Relaxed crystal structures

YCr2SbO8 (P21), relaxed in r2SCAN+U:
{"group": "P2_1", "cell": {"a": 7.1, "b": 6.378, "c": 7.211, "beta": 91.36}, "sites": [["Y", "2a", 0.2474, 0, 0.2672], ["Cr", "2a", 0.2396, 0.496, 0.275], ["Cr", "2a", 0.2561, 0.2404, 0.7647], ["Sb", "2a", 0.24, 0.7087, 0.7409], ["O", "2a", 0.0589, 0.3153, 0.2724], ["O", "2a", 0.0783, 0.4361, 0.7508], ["O", "2a", 0.2273, 0.6694, 0.1018], ["O", "2a", 0.2446, 0.6839, 0.4568], ["O", "2a", 0.2477, 0.0891, 0.5798], ["O", "2a", 0.2586, 0.1147, 0.9624], ["O", "2a", 0.4194, 0.3312, 0.2896], ["O", "2a", 0.431, 0.435, 0.7518]]}

ScCr2SbO8 (Cm), relaxed in r2SCAN+U:
{"group": "Cm", "cell": {"a": 8.902, "b": 6.513, "c": 6.349, "beta": 131.24}, "sites": [["Sc", "2a", 0, 0, 0], ["Cr", "2a", 0.0331, 0, 0.5446], ["Cr", "2a", 0.5183, 0, 0.2929], ["Sb", "2a", 0.5449, 0, 0.8424], ["O", "2a", 0.2401, 0, 0.5659], ["O", "2a", 0.2965, 0, 0.1949], ["O", "2a", 0.6807, 0, 0.6713], ["O", "2a", 0.8491, 0, 0.1682], ["O", "4b", 0.0386, 0.3148, 0.1026], ["O", "4b", 0.4967, 0.3041, 0.701]]}

YCr2AsO8 (Cm), relaxed in r2SCAN+U:
{"group": "Cm", "cell": {"a": 9.504, "b": 7.155, "c": 6.36, "beta": 131.52}, "sites": [["Y", "2a", 0, 0, 0], ["Cr", "2a", 0.0171, 0, 0.5102], ["Cr", "2a", 0.4974, 0, 0.742], ["As", "2a", 0.4645, 0, 0.1443], ["O", "2a", 0.2082, 0, 0.8964], ["O", "2a", 0.3063, 0, 0.4145], ["O", "2a", 0.6961, 0, 0.8157], ["O", "2a", 0.8517, 0, 0.5414], ["O", "4b", 0.0016, 0.1841, 0.3421], ["O", "4b", 0.4865, 0.17, 0.9391]]}

BiScCr2O8 (F222), relaxed in r2SCAN+U:
{"group": "F222", "cell": {"a": 6.222, "b": 9.845, "c": 10.085}, "sites": [["Sc", "4a", 0, 0, 0], ["Bi", "4c", 0.25, 0.25, 0.25], ["Cr", "4b", 0, 0, 0.5], ["Cr", "4d", 0.25, 0.25, 0.75], ["O", "16k", 0.0821, 0.1556, 0.8466], ["O", "16k", 0.1839, 0.0924, 0.4157]]}

LaYCr2O8 (I-4m2), relaxed in r2SCAN+U:
{"group": "I-4m2", "cell": {"a": 7.286, "c": 6.361}, "sites": [["Y", "2a", 0, 0, 0], ["La", "2c", 0, 0.5, 0.25], ["Cr", "2b", 0, 0, 0.5], ["Cr", "2d", 0, 0.5, 0.75], ["O", "8i", 0.1743, 0, 0.6755], ["O", "8i", 0.3143, 0, 0.0871]]}
